Relaxed structures from a DFT study of 4H-SiC (P63mc) with B on 0.781% of the Si sites (3.8×10²⁰ cm⁻³); periodic array of neutral dopants, site beside 4 C (hexagonal), at the undoped r2SCAN lattice

They can include metastable forms, forms that only their symmetry keeps from distorting, and reference structures, such as a clean host or a free molecule. Many lattices were held, and may come from another functional.

A doped cell (1 B, 128 C and 127 Si atoms), relaxed in r2SCAN on the undoped crystal's lattice:
256
Lattice="12.3113 0 0 -6.1556 10.6619 0 0 0 20.1545" pbc="T T T"
Si 4.617 2.665 -0.002
Si -3.078 5.331 -0.001
Si 0 5.331 -0.001
Si -1.539 7.997 -0.001
C 0 0 1.887
C 3.077 0 1.887
C 6.156 0 1.887
C 9.234 0 1.887
C -1.539 2.665 1.887
C 1.539 2.665 1.887
C 4.617 2.665 1.887
C 7.694 2.665 1.887
C -3.078 5.331 1.888
C 0 5.331 1.888
C 3.078 5.331 1.887
C 6.155 5.331 1.887
C -4.617 7.997 1.887
C -1.539 7.997 1.888
C 1.539 7.997 1.887
C 4.617 7.997 1.887
Si 0 1.777 2.519
Si 3.078 1.777 2.519
Si 6.156 1.777 2.519
Si 9.233 1.777 2.519
Si -1.539 4.442 2.519
Si 1.54 4.442 2.519
Si 4.617 4.443 2.519
Si 7.694 4.442 2.519
Si -3.078 7.108 2.519
Si 0 7.108 2.519
Si 3.078 7.108 2.519
Si 6.155 7.108 2.519
Si -4.617 9.774 2.519
Si -1.539 9.774 2.519
Si 1.539 9.774 2.519
Si 4.617 9.773 2.52
C 0 1.777 4.415
C 3.078 1.777 4.415
C 6.156 1.777 4.415
C 9.233 1.777 4.415
C -1.539 4.442 4.414
C 1.54 4.442 4.415
C 4.617 4.442 4.415
C 7.694 4.442 4.415
C -3.078 7.108 4.414
C 0 7.108 4.414
C 3.078 7.108 4.415
C 6.155 7.108 4.415
C -4.617 9.774 4.415
C -1.539 9.775 4.415
C 1.539 9.774 4.415
C 4.617 9.773 4.415
Si 0 0 5.041
Si 3.077 0.001 5.042
Si 6.156 0.001 5.042
Si 9.234 0 5.041
Si -1.539 2.665 5.04
Si 1.539 2.664 5.042
Si 4.617 2.665 5.041
Si 7.694 2.664 5.042
Si -3.078 5.331 5.039
Si 0 5.331 5.039
Si 3.079 5.331 5.042
Si 6.155 5.331 5.042
Si -4.617 7.997 5.04
Si -1.539 7.997 5.039
Si 1.539 7.997 5.04
Si 4.617 7.997 5.041
C 3.076 0.001 6.931
C 6.158 0.001 6.931
C 9.235 -0.001 6.929
C 12.31 -0.001 6.929
C -1.539 2.664 6.928
C 1.539 2.663 6.931
C 4.617 2.665 6.93
C 7.695 2.663 6.931
C -3.078 5.331 6.927
C 0 5.331 6.927
C 3.08 5.332 6.931
C 6.154 5.332 6.931
C -4.618 7.997 6.928
C -1.539 7.997 6.927
C 1.54 7.997 6.928
C 4.617 7.998 6.929
Si 1.533 0.885 7.571
Si 4.617 0.888 7.563
Si 7.7 0.885 7.571
Si 10.772 0.886 7.566
Si 0 3.553 7.561
Si 3.077 3.554 7.563
Si 6.156 3.554 7.563
Si 9.234 3.553 7.561
Si -1.539 6.219 7.559
Si 1.539 6.22 7.561
Si 4.617 6.226 7.571
Si 7.694 6.22 7.561
Si -3.078 8.885 7.561
Si 0.001 8.885 7.561
Si 3.08 8.886 7.566
Si 6.154 8.886 7.566
C 1.528 0.882 9.468
C 4.617 0.887 9.457
C 7.706 0.882 9.468
C 10.772 0.888 9.455
C -0.001 3.554 9.454
C 3.077 3.555 9.457
C 6.157 3.555 9.457
C 9.234 3.554 9.454
C -1.539 6.219 9.453
C 1.539 6.22 9.454
C 4.617 6.232 9.468
C 7.695 6.22 9.454
C -3.078 8.884 9.454
C 0 8.884 9.454
C 3.079 8.885 9.455
C 6.155 8.885 9.455
Si 1.535 2.661 10.084
Si 4.617 2.665 10.081
Si 7.698 2.661 10.084
Si 10.772 2.661 10.08
Si -3.078 5.331 10.078
Si 0 5.331 10.078
Si 3.08 5.337 10.084
Si 6.154 5.337 10.084
Si -1.539 7.997 10.078
Si 1.542 7.998 10.08
Si 4.617 8.022 10.123
Si 7.691 7.998 10.08
Si 3.1 10.649 10.123
Si 6.134 10.649 10.123
Si -3.084 10.661 10.084
Si 0.006 10.661 10.084
C -1.539 2.665 11.964
C 1.53 2.656 11.969
C 4.617 2.665 11.968
C 7.704 2.656 11.969
C -3.078 5.331 11.965
C 0 5.331 11.965
C 3.082 5.344 11.969
C 6.152 5.344 11.969
C -4.617 7.996 11.964
C -1.539 7.996 11.965
C 1.539 7.996 11.964
C 4.617 8.107 12.006
C 3.173 10.607 12.006
C 6.06 10.607 12.006
C -3.091 10.659 11.969
C 0.013 10.659 11.969
Si -0.023 1.739 12.598
Si 9.256 1.739 12.598
Si 3.073 1.774 12.597
Si 6.161 1.774 12.597
Si -1.539 4.439 12.598
Si 1.538 4.443 12.598
Si 4.617 4.448 12.597
Si 7.695 4.443 12.598
Si -3.081 7.11 12.598
Si 0.003 7.11 12.598
Si 3.1 7.147 12.598
Si 6.134 7.147 12.598
Si -4.661 9.773 12.598
Si -1.539 9.773 12.598
Si 1.584 9.773 12.598
B 4.617 9.773 12.61
C 4.617 9.773 14.37
C -0.002 1.778 14.49
C 3.077 1.777 14.49
C 6.156 1.777 14.49
C 9.236 1.778 14.49
C -1.539 4.442 14.491
C 1.539 4.443 14.491
C 4.617 4.443 14.49
C 7.695 4.443 14.491
C -3.078 7.108 14.491
C 0 7.108 14.491
C 3.076 7.109 14.49
C 6.158 7.109 14.49
C -4.617 9.771 14.49
C -1.539 9.773 14.491
C 1.539 9.771 14.49
Si 1.536 2.663 15.112
Si 4.617 2.665 15.113
Si 7.698 2.663 15.112
Si 10.772 2.662 15.114
Si -3.078 5.331 15.115
Si 0 5.331 15.115
Si 3.079 5.335 15.112
Si 6.155 5.335 15.112
Si -1.539 7.997 15.115
Si 1.542 7.998 15.114
Si 4.617 8.026 15.079
Si 7.692 7.998 15.114
Si 3.103 10.647 15.079
Si 6.13 10.647 15.079
Si -3.082 10.66 15.112
Si 0.004 10.66 15.112
C 3.077 -0.001 17.001
C 6.156 -0.001 17.001
C -1.539 2.665 17.003
C 1.538 2.665 17.001
C 4.617 2.665 17.002
C 7.695 2.665 17.001
C -3.078 5.331 17.004
C 0 5.331 17.004
C 3.078 5.332 17.001
C 6.156 5.332 17.001
C -4.617 7.996 17.003
C -1.539 7.997 17.004
C 1.539 7.996 17.003
C 4.617 8.004 16.985
C 3.084 10.658 16.985
C 6.149 10.658 16.985
Si 1.533 0.885 17.624
Si 4.617 0.888 17.633
Si 7.7 0.885 17.624
Si 10.772 0.885 17.627
Si 0 3.553 17.634
Si 3.078 3.554 17.633
Si 6.156 3.554 17.633
Si 9.234 3.553 17.634
Si -1.539 6.219 17.634
Si 1.539 6.22 17.634
Si 4.617 6.226 17.624
Si 7.694 6.22 17.634
Si -3.079 8.885 17.634
Si 0.001 8.885 17.634
Si 3.081 8.887 17.627
Si 6.152 8.887 17.627
C 1.537 0.887 19.523
C 4.617 0.888 19.528
C 7.696 0.887 19.523
C 10.772 0.888 19.525
C 0 3.554 19.529
C 3.078 3.554 19.528
C 6.156 3.554 19.528
C 9.234 3.554 19.529
C -1.539 6.219 19.529
C 1.539 6.22 19.529
C 4.617 6.222 19.523
C 7.695 6.22 19.529
C -3.078 8.885 19.529
C 0 8.885 19.529
C 3.078 8.885 19.525
C 6.155 8.885 19.525
Si -0.001 0 20.151
Si 3.077 0 20.151
Si 6.157 0 20.151
Si 9.234 0 20.151
Si -1.539 2.664 20.152
Si 1.538 2.664 20.151
Si 7.695 2.664 20.151
Si 3.079 5.332 20.151
Si 6.155 5.332 20.151
Si -4.618 7.997 20.152
Si 1.54 7.997 20.152
Si 4.617 7.997 20.151

A doped cell (1 B, 128 C and 127 Si atoms), relaxed in r2SCAN on the undoped crystal's lattice:
256
Lattice="12.3113 0 0 -6.1556 10.6619 0 0 0 20.1545" pbc="T T T"
B 0 0 0.027
Si 3.032 0.002 0.001
Si 6.156 0.001 0
Si 9.279 0.002 0.001
Si 1.518 2.625 0.001
Si 10.793 2.625 0.001
Si 4.612 2.663 0.001
Si 7.699 2.663 0.001
Si -3.078 5.331 0
Si 0 5.327 0.001
Si 3.078 5.331 0
Si 6.156 5.336 0.001
Si -1.542 7.998 0.001
Si 1.542 7.998 0.001
Si 4.641 8.035 0.001
Si 7.67 8.035 0.001
C 0 0 1.77
C 3.076 0 1.887
C 6.156 0 1.887
C 9.235 0 1.887
C -1.538 2.664 1.887
C 1.538 2.664 1.887
C 4.616 2.665 1.888
C 7.695 2.665 1.888
C -3.078 5.331 1.887
C 0 5.331 1.888
C 3.078 5.331 1.887
C 6.156 5.331 1.888
C -4.618 7.997 1.887
C -1.539 7.997 1.888
C 1.539 7.997 1.888
C 4.618 7.997 1.887
Si 0 1.748 2.485
Si 3.075 1.775 2.517
Si 6.156 1.777 2.519
Si 9.236 1.775 2.517
Si -1.538 4.438 2.517
Si 1.538 4.438 2.517
Si 4.617 4.442 2.519
Si 7.694 4.442 2.519
Si -3.081 7.111 2.517
Si 0 7.108 2.519
Si 3.081 7.111 2.517
Si 6.156 7.111 2.517
Si -4.642 9.788 2.485
Si -1.543 9.775 2.517
Si 1.543 9.775 2.517
Si 4.642 9.788 2.485
C 0 1.77 4.397
C 3.079 1.777 4.412
C 6.156 1.777 4.413
C 9.233 1.777 4.412
C -1.539 4.442 4.412
C 1.539 4.442 4.412
C 4.617 4.442 4.413
C 7.695 4.442 4.413
C -3.078 7.108 4.412
C 0 7.108 4.413
C 3.078 7.108 4.412
C 6.156 7.107 4.412
C -4.623 9.777 4.397
C -1.539 9.773 4.412
C 1.539 9.773 4.412
C 4.623 9.777 4.397
Si 0 0 5.032
Si 3.072 -0.001 5.03
Si 6.156 0 5.037
Si 9.239 -0.001 5.03
Si -1.535 2.661 5.03
Si 1.535 2.661 5.03
Si 4.616 2.665 5.037
Si 7.695 2.665 5.037
Si -3.078 5.331 5.037
Si 0 5.33 5.037
Si 3.078 5.331 5.037
Si 6.156 5.332 5.037
Si -4.619 8.002 5.03
Si -1.54 7.997 5.037
Si 1.54 7.997 5.037
Si 4.619 8.002 5.03
C 0 0 6.924
C 3.076 -0.001 6.922
C 6.156 0 6.925
C 9.235 -0.001 6.922
C -1.538 2.665 6.922
C 1.538 2.665 6.922
C 4.617 2.665 6.926
C 7.695 2.665 6.926
C -3.078 5.331 6.925
C 0 5.331 6.926
C 3.078 5.331 6.925
C 6.156 5.331 6.926
C -4.617 7.998 6.922
C -1.539 7.996 6.926
C 1.539 7.996 6.926
C 4.617 7.998 6.922
Si 1.538 0.888 7.555
Si 4.616 0.888 7.555
Si 7.696 0.888 7.555
Si 10.773 0.888 7.555
Si 0 3.553 7.555
Si 3.077 3.553 7.555
Si 6.156 3.554 7.557
Si 9.235 3.553 7.555
Si -1.539 6.219 7.557
Si 1.539 6.219 7.557
Si 4.617 6.221 7.555
Si 7.695 6.221 7.555
Si -3.079 8.885 7.555
Si 0 8.885 7.557
Si 3.079 8.885 7.555
Si 6.156 8.885 7.555
C 1.539 0.888 9.451
C 4.617 0.888 9.451
C 7.695 0.888 9.451
C 10.772 0.888 9.451
C 0 3.554 9.451
C 3.078 3.554 9.451
C 6.156 3.554 9.452
C 9.234 3.554 9.451
C -1.539 6.219 9.453
C 1.539 6.219 9.453
C 4.617 6.22 9.451
C 7.695 6.22 9.451
C -3.078 8.885 9.451
C 0 8.885 9.453
C 3.078 8.885 9.451
C 6.156 8.885 9.451
Si 0 0 10.076
Si 3.078 0 10.076
Si 6.156 0 10.077
Si 9.234 0 10.076
Si -1.539 2.665 10.076
Si 1.539 2.665 10.076
Si 4.616 2.665 10.076
Si 7.695 2.665 10.076
Si -3.078 5.331 10.077
Si 0 5.331 10.077
Si 3.078 5.331 10.077
Si 6.156 5.331 10.076
Si -4.617 7.997 10.076
Si -1.539 7.997 10.077
Si 1.539 7.997 10.077
Si 4.617 7.997 10.076
C 0 0 11.965
C 3.078 0 11.965
C 6.156 0 11.966
C 9.234 0 11.965
C -1.539 2.665 11.965
C 1.539 2.665 11.965
C 4.616 2.665 11.965
C 7.695 2.665 11.965
C -3.078 5.331 11.966
C 0 5.33 11.967
C 3.078 5.331 11.966
C 6.156 5.331 11.965
C -4.617 7.996 11.965
C -1.54 7.997 11.967
C 1.54 7.997 11.967
C 4.617 7.996 11.965
Si 0 1.777 12.599
Si 3.077 1.777 12.599
Si 6.156 1.777 12.598
Si 9.234 1.777 12.599
Si -1.539 4.441 12.6
Si 1.539 4.441 12.6
Si 4.617 4.442 12.598
Si 7.695 4.442 12.598
Si -3.079 7.108 12.6
Si 0 7.108 12.598
Si 3.079 7.108 12.6
Si 6.156 7.109 12.599
Si -4.617 9.773 12.599
Si -1.54 9.774 12.6
Si 1.54 9.774 12.6
Si 4.617 9.773 12.599
C 0 1.777 14.492
C 3.077 1.777 14.494
C 6.156 1.777 14.492
C 9.234 1.777 14.494
C -1.539 4.44 14.495
C 1.539 4.44 14.495
C 4.617 4.442 14.492
C 7.694 4.442 14.492
C -3.08 7.109 14.495
C 0 7.108 14.493
C 3.08 7.109 14.495
C 6.156 7.109 14.494
C -4.617 9.773 14.492
C -1.541 9.775 14.495
C 1.541 9.775 14.495
C 4.617 9.773 14.492
Si 0 0 15.119
Si 3.073 0.001 15.126
Si 6.156 0.001 15.12
Si 9.238 0.001 15.126
Si 1.538 2.661 15.126
Si 4.616 2.665 15.118
Si 7.695 2.665 15.118
Si 10.774 2.661 15.126
Si -3.078 5.331 15.12
Si 0 5.33 15.119
Si 3.078 5.331 15.12
Si 6.156 5.332 15.118
Si -1.54 7.997 15.119
Si 1.54 7.997 15.119
Si 4.62 8 15.126
Si 7.691 8 15.126
C 0 0 16.993
C 3.07 0.002 17.014
C 6.156 0.001 17.008
C 9.241 0.002 17.014
C 1.537 2.658 17.014
C 4.616 2.665 17.005
C 7.695 2.665 17.005
C 10.775 2.658 17.014
C 0 5.33 17.006
C 3.079 5.33 17.008
C 6.156 5.332 17.005
C 9.232 5.33 17.008
C -1.539 7.997 17.006
C 1.539 7.997 17.006
C 4.622 8.002 17.014
C 7.689 8.002 17.014
Si 4.611 0.888 17.64
Si 7.7 0.888 17.64
Si 3.075 3.549 17.64
Si 9.236 3.549 17.64
Si 0 3.551 17.643
Si 6.156 3.554 17.637
Si -1.54 6.219 17.638
Si 1.54 6.219 17.638
Si 4.619 6.224 17.64
Si 7.692 6.224 17.64
Si -3.081 8.887 17.643
Si 0 8.886 17.638
Si 3.081 8.887 17.643
Si 1.515 0.875 17.678
Si 10.797 0.875 17.678
Si 6.156 8.913 17.678
C 4.603 0.887 19.532
C 7.708 0.887 19.532
C 3.069 3.543 19.532
C 9.242 3.543 19.532
C 0 3.554 19.532
C 6.156 3.554 19.531
C -1.539 6.219 19.531
C 1.539 6.219 19.531
C 4.622 6.232 19.532
C 7.689 6.232 19.532
C -3.078 8.885 19.532
C 0 8.885 19.531
C 3.078 8.885 19.532
C 1.44 0.832 19.571
C 10.871 0.832 19.571
C 6.156 8.999 19.571
